Relaxed structures: I4/mmm In(101) on F-43m GaSb(111)B

7 cells of In(101) on 4 of GaSb(111)B, with [12-1] along [10-1]; the film is strained by −1.2% and −1.9% in the plane and +2.7% along its normal. The learned potential PET-MAD placed the film on the substrate, for up to three pairs of terminations. DFT then relaxed up to 6 Å on each side of the interface, with the rest of the substrate held and the rest of the film rigid, and the same atoms of each slab alone.

The interface (Ga28In35Sb28), relaxed in r2SCAN+rVV10:
91
Lattice="8.6404 0 0 4.3202 7.4828 0 0 0 50.4" pbc="T T F"
Sb 4.318 0.326 7.425
Ga 8.636 2.682 7.376
Sb 2.438 3.577 7.418
Sb 6.2 3.583 7.42
Ga 6.646 6.14 7.377
Ga 10.627 6.137 7.376
Sb 12.957 7.48 7.513
Ga 4.323 0.011 10.096
Ga 2.167 3.743 10.092
Ga 6.475 3.743 10.092
Ga 0.002 0.004 10.199
Sb 2.172 1.258 11.047
Sb 6.473 1.259 11.047
Sb 4.321 4.982 11.046
Sb 8.641 4.994 11.016
Ga 2.16 1.247 13.676
Ga 6.48 1.247 13.676
Ga 4.32 4.989 13.676
Ga 8.64 4.989 13.676
Sb 4.32 2.494 14.558
Sb 8.64 2.494 14.558
Sb 6.48 6.236 14.558
Sb 10.801 6.236 14.558
Ga 4.32 2.494 17.203
Ga 8.64 2.494 17.203
Ga 6.48 6.236 17.203
Ga 10.801 6.236 17.203
Sb 0 0 18.085
Sb 4.32 0 18.085
Sb 2.16 3.741 18.085
Sb 6.48 3.741 18.085
Ga 0 0 20.731
Ga 4.32 0 20.731
Ga 2.16 3.741 20.731
Ga 6.48 3.741 20.731
Sb 2.16 1.247 21.613
Sb 6.48 1.247 21.613
Sb 4.32 4.989 21.613
Sb 8.64 4.989 21.613
Ga 2.16 1.247 24.258
Ga 6.48 1.247 24.258
Ga 4.32 4.989 24.258
Ga 8.64 4.989 24.258
Sb 4.32 2.499 25.146
Sb 8.646 2.496 25.148
Sb 6.478 6.238 25.107
Sb 10.809 6.231 25.144
Ga 6.451 6.245 27.734
Ga 4.3 2.499 27.799
Ga 8.681 2.503 27.8
Ga 10.822 6.202 27.795
Sb 8.641 7.462 28.619
Sb 6.486 3.751 28.651
Sb 8.638 0.007 28.758
Sb 2.18 3.727 28.829
Ga 6.313 4.056 31.304
In 5.622 6.771 31.451
In 8.694 7.436 31.489
In 7.264 1.231 31.578
In 1.63 2.37 31.59
In 11.504 5.301 31.667
In 4.406 2.68 32.65
In 8.6 4.708 32.646
In 4.296 7.351 34.303
In 3.009 0.862 34.909
In 6.287 2.005 34.91
In 9.829 6.433 34.879
In 9.277 2.904 34.977
In 3.497 4.296 35.044
In 6.573 5.189 34.956
In 6.306 0.201 37.602
In 0.751 1.27 37.602
In 3.837 2.339 37.602
In 6.923 3.408 37.602
In 10.009 4.477 37.602
In 4.454 5.545 37.602
In 7.54 6.614 37.602
In 4.444 0.552 40.3
In 7.529 1.621 40.3
In 1.975 2.69 40.3
In 5.061 3.759 40.3
In 8.147 4.828 40.3
In 11.232 5.896 40.3
In 5.678 6.965 40.3
In 2.59 0.895 43.044
In 5.676 1.964 43.044
In 8.762 3.033 43.044
In 3.207 4.102 43.044
In 6.293 5.171 43.044
In 9.379 6.24 43.044
In 12.465 7.309 43.044

The strained slab of I4/mmm In(101) alone (In35), relaxed in r2SCAN+rVV10:
35
Lattice="8.6404 0 0 4.3202 7.4828 0 0 0 24" pbc="T T F"
In 4.909 0.799 6.654
In 7.995 1.868 6.654
In 2.441 2.937 6.654
In 5.527 4.006 6.654
In 8.612 5.075 6.654
In 11.698 6.144 6.654
In 6.144 7.213 6.654
In 2.953 1.056 9.338
In 6.039 2.125 9.338
In 9.125 3.194 9.338
In 3.57 4.263 9.338
In 6.656 5.332 9.338
In 9.742 6.401 9.338
In 12.828 7.47 9.338
In 6.588 0.301 11.994
In 1.034 1.37 11.994
In 4.119 2.439 11.994
In 7.205 3.508 11.994
In 10.291 4.577 11.994
In 4.737 5.646 11.994
In 7.822 6.715 11.994
In 4.726 0.652 14.692
In 7.811 1.721 14.692
In 2.257 2.79 14.692
In 5.343 3.859 14.692
In 8.429 4.928 14.692
In 11.514 5.997 14.692
In 5.96 7.066 14.692
In 2.872 0.995 17.436
In 5.958 2.064 17.436
In 9.044 3.133 17.436
In 3.489 4.202 17.436
In 6.575 5.271 17.436
In 9.661 6.34 17.436
In 12.747 7.409 17.436
